Relaxed structures: Pnma SrGd2O4(001) on Pbam Ca2SnO4(101)

2 cells of SrGd2O4(001) on 1 of Ca2SnO4(101), with [010] along [10-1]; the film is strained by −3.7% and −4.2% in the plane and +2.8% along its normal. The learned potential PET-MAD placed the film on the substrate, for up to three pairs of terminations. DFT then relaxed up to 6 Å on each side of the interface, with the rest of the substrate held and the rest of the film rigid, and the same atoms of each slab alone.

The interface (26 Ca, 32 Gd, 116 O, 13 Sn and 16 Sr atoms), relaxed in r2SCAN+rVV10:
203
Lattice="6.612 0 0 0 9.6804 0 0 0 56" pbc="T T F"
O 5.605 3.101 6.939
O 1.818 4.417 6.937
Ca 2.651 6.386 7.161
Ca 3.397 2.906 7.391
Sn 6.514 4.737 7.492
O 0.427 6.706 7.599
O 4.245 0.355 8.102
O 4.538 5.499 8.091
O 1.658 1.763 8.38
Ca 5.302 7.932 8.501
Ca 6 1.692 8.739
Sn 2.438 0.045 8.952
O 2.933 7.764 9.006
O 0.106 4.415 9.529
O 0.433 9.137 9.528
O 4.084 3.009 9.696
Ca 1.092 6.633 9.963
Sn 4.742 4.872 10.13
Ca 1.826 3.113 10.324
O 5.438 6.75 10.535
O 2.827 5.352 10.926
O 2.655 0.42 10.954
O 0.004 1.847 11.132
Ca 3.619 7.895 11.385
Sn 0.641 9.668 11.584
Ca 4.364 1.798 11.723
O 1.336 7.797 11.966
O 5.097 4.365 12.2
O 5.326 9.205 12.33
O 2.471 2.97 12.587
Ca 6.111 6.599 12.776
Sn 3.155 4.84 12.975
Ca 0.199 3.082 13.174
O 3.838 6.711 13.364
O 0.983 0.475 13.62
O 1.212 5.316 13.751
O 4.97 1.871 14.007
Ca 1.997 7.922 14.197
Sn 5.653 0 14.396
Ca 2.697 1.759 14.595
O 6.336 7.81 14.784
O 3.482 4.365 15.041
O 3.711 9.205 15.171
O 0.856 2.97 15.428
Ca 4.495 6.599 15.617
Sn 1.54 4.84 15.816
Ca 5.196 3.082 16.015
O 2.223 6.711 16.205
O 5.98 0.475 16.461
O 6.209 5.316 16.592
O 3.355 1.871 16.848
Ca 0.382 7.922 17.038
Sn 4.038 0 17.237
Ca 1.082 1.759 17.436
O 4.721 7.81 17.625
O 1.867 4.365 17.882
O 2.096 9.205 18.012
O 5.853 2.97 18.269
Ca 2.88 6.599 18.458
Sn 6.536 4.84 18.657
Ca 3.58 3.082 18.856
O 0.608 6.711 19.046
O 4.365 0.475 19.302
O 4.612 5.334 19.411
O 1.71 1.85 19.67
Ca 5.351 7.916 19.892
Sn 2.429 0.008 20.077
Ca 6.034 1.774 20.3
O 3.087 7.828 20.5
O 0.276 4.367 20.709
O 0.477 9.163 20.865
O 4.233 2.985 21.073
Ca 1.255 6.577 21.247
Sn 4.941 4.844 21.467
Ca 2.006 3.034 21.641
O 5.652 6.718 21.876
O 2.697 0.516 22.121
O 3.032 5.463 22.145
O 0.06 1.883 22.575
Ca 3.702 7.945 22.814
Sn 0.701 0.027 22.858
Ca 4.379 1.703 23.369
O 5.178 4.346 23.479
O 5.508 9.111 23.688
O 2.619 3.058 23.795
O 1.58 8.222 23.823
Ca 6.294 6.74 24.072
Sn 3.25 4.926 24.159
Ca 0.436 3.347 24.359
O 1.356 5.473 24.597
O 4.178 6.627 24.846
O 1.078 1.432 25.732
O 4.561 1.432 25.692
O 3.086 4.315 26.23
Sr 4.588 8.784 26.254
O 6.225 4.203 26.369
Sr 1.353 8.806 26.368
Gd 2.85 2.209 26.804
Gd 1.323 5.442 27.014
Gd 4.642 5.589 27.042
O 6.333 7.116 26.981
Gd 6.116 2.159 27.109
O 2.906 7.124 27.356
O 2.904 0.227 28.112
O 6.202 0.048 28.237
O 1.275 2.892 28.497
O 4.489 2.855 28.568
O 1.231 5.763 29.272
O 4.622 5.789 29.262
Gd 2.92 7.3 29.638
Gd 6.245 7.382 29.58
Gd 1.265 0.898 29.684
Gd 4.529 0.872 29.709
Sr 2.912 4.037 30.188
Sr 6.216 4.083 30.219
O 1.272 8.549 30.595
O 4.574 8.525 30.608
O 2.894 1.503 31.024
O 6.213 1.536 30.981
O 2.913 6.391 31.768
O 6.219 6.391 31.768
O 1.26 3.721 32.207
O 4.566 3.721 32.207
Sr 2.914 8.895 32.567
Sr 6.22 8.895 32.567
Gd 2.913 2.428 33.098
Gd 6.219 2.428 33.098
Gd 1.261 5.764 33.089
Gd 4.567 5.764 33.089
O 1.261 0.948 33.491
O 4.567 0.948 33.491
O 1.261 7.741 34.249
O 4.567 7.741 34.249
O 2.912 5.232 34.66
O 6.218 5.232 34.66
O 2.913 2.343 35.419
O 6.219 2.343 35.419
Gd 1.261 0.862 35.813
Gd 4.567 0.862 35.813
Gd 2.913 7.207 35.82
Gd 6.219 7.207 35.82
Sr 1.26 4.077 36.343
Sr 4.566 4.077 36.343
O 2.914 9.25 36.7
O 6.22 9.25 36.7
O 1.26 6.578 37.141
O 4.566 6.578 37.141
O 1.261 1.74 37.925
O 4.567 1.74 37.925
O 2.914 4.41 38.367
O 6.22 4.41 38.367
Sr 1.262 8.916 38.722
Sr 4.568 8.916 38.722
Gd 2.913 2.366 39.245
Gd 6.219 2.366 39.245
Gd 1.261 5.703 39.254
Gd 4.567 5.703 39.254
O 2.914 7.184 39.648
O 6.22 7.184 39.648
O 2.914 0.39 40.405
O 6.22 0.39 40.405
O 1.262 2.898 40.817
O 4.568 2.898 40.817
O 1.262 5.788 41.574
O 4.568 5.788 41.574
Gd 1.261 0.924 41.977
Gd 4.567 0.924 41.977
Gd 2.914 7.269 41.969
Gd 6.22 7.269 41.969
Sr 2.915 4.053 42.499
Sr 6.221 4.053 42.499
O 1.261 8.562 42.858
O 4.567 8.562 42.858
O 2.913 1.552 43.297
O 6.219 1.552 43.297
O 2.913 6.391 44.081
O 6.219 6.391 44.081
O 1.26 3.704 44.488
O 4.566 3.704 44.488
Sr 2.912 8.854 44.86
Sr 6.218 8.854 44.86
Gd 2.913 2.459 45.388
Gd 6.219 2.459 45.388
Gd 1.261 5.754 45.385
Gd 4.566 5.754 45.385
O 1.26 0.912 45.706
O 4.566 0.912 45.706
O 1.259 7.743 46.574
O 4.565 7.743 46.574
O 2.913 4.945 46.777
O 6.22 4.945 46.777
O 2.91 2.155 47.79
O 6.216 2.155 47.79
Gd 1.26 0.468 47.861
Gd 4.566 0.468 47.861
Gd 2.915 7.034 48.249
Gd 6.221 7.034 48.249
Sr 1.259 3.902 48.369
Sr 4.565 3.902 48.369
O 2.913 9.134 48.748
O 6.219 9.134 48.748
O 1.263 6.048 49.162
O 4.569 6.048 49.162

The strained slab of Pnma SrGd2O4(001) alone (32 Gd, 64 O and 16 Sr atoms), relaxed in r2SCAN+rVV10:
112
Lattice="6.612 0 0 0 9.6804 0 0 0 38.4" pbc="T T F"
O 1.27 1.048 7.464
O 4.576 1.048 7.464
O 2.923 4.18 7.828
O 6.229 4.18 7.828
Sr 1.27 8.605 8.295
Sr 4.576 8.605 8.295
Gd 2.923 2.079 8.375
Gd 6.229 2.079 8.375
Gd 1.27 5.155 8.827
Gd 4.576 5.155 8.827
O 2.923 6.882 8.893
O 6.229 6.882 8.893
O 2.923 9.656 9.896
O 6.229 9.656 9.895
O 1.27 2.862 10.066
O 4.576 2.862 10.065
O 1.27 5.657 11.014
O 4.576 5.657 11.014
Gd 1.27 0.856 11.302
Gd 4.576 0.856 11.302
Gd 2.923 7.248 11.295
Gd 6.229 7.248 11.295
Sr 2.923 3.967 11.885
Sr 6.229 3.967 11.885
O 1.27 8.494 12.246
O 4.576 8.493 12.246
O 2.923 1.485 12.635
O 6.229 1.485 12.635
O 2.923 6.33 13.427
O 6.229 6.33 13.427
O 1.27 3.66 13.865
O 4.576 3.66 13.865
Sr 2.924 8.834 14.225
Sr 6.23 8.834 14.225
Gd 1.271 5.702 14.747
Gd 4.577 5.702 14.747
Gd 2.923 2.366 14.756
Gd 6.229 2.366 14.756
O 1.27 0.887 15.149
O 4.577 0.887 15.149
O 1.271 7.679 15.908
O 4.577 7.679 15.908
O 2.922 5.17 16.319
O 6.228 5.17 16.319
O 2.923 2.281 17.077
O 6.229 2.281 17.077
Gd 1.271 0.801 17.471
Gd 4.577 0.801 17.471
Gd 2.923 7.146 17.478
Gd 6.229 7.146 17.478
Sr 1.27 4.016 18.001
Sr 4.576 4.016 18.001
O 2.924 9.188 18.359
O 6.23 9.188 18.359
O 1.27 6.516 18.799
O 4.576 6.516 18.799
O 1.27 1.678 19.583
O 4.577 1.678 19.583
O 2.924 4.348 20.026
O 6.23 4.348 20.026
Sr 1.272 8.854 20.381
Sr 4.578 8.854 20.381
Gd 2.923 2.305 20.904
Gd 6.229 2.305 20.904
Gd 1.27 5.641 20.912
Gd 4.577 5.641 20.912
O 2.924 7.122 21.306
O 6.23 7.122 21.306
O 2.924 0.328 22.064
O 6.23 0.328 22.064
O 1.272 2.836 22.476
O 4.578 2.836 22.476
O 1.272 5.727 23.233
O 4.578 5.727 23.233
Gd 1.271 0.862 23.635
Gd 4.577 0.862 23.635
Gd 2.924 7.207 23.627
Gd 6.23 7.207 23.627
Sr 2.925 3.991 24.158
Sr 6.231 3.991 24.158
O 1.271 8.5 24.517
O 4.577 8.5 24.517
O 2.923 1.491 24.956
O 6.229 1.491 24.956
O 2.923 6.33 25.74
O 6.229 6.33 25.74
O 1.27 3.642 26.146
O 4.576 3.642 26.146
Sr 2.922 8.793 26.519
Sr 6.228 8.793 26.519
Gd 2.923 2.397 27.047
Gd 6.229 2.397 27.047
Gd 1.27 5.692 27.043
Gd 4.576 5.692 27.043
O 1.27 0.851 27.364
O 4.576 0.851 27.364
O 1.269 7.681 28.233
O 4.575 7.681 28.233
O 2.923 4.883 28.436
O 6.229 4.883 28.436
O 2.92 2.093 29.448
O 6.226 2.093 29.448
Gd 1.27 0.406 29.519
Gd 4.576 0.406 29.519
Gd 2.925 6.973 29.907
Gd 6.231 6.973 29.907
Sr 1.269 3.841 30.027
Sr 4.575 3.841 30.027
O 2.922 9.072 30.406
O 6.228 9.072 30.406
O 1.272 5.986 30.821
O 4.579 5.986 30.821
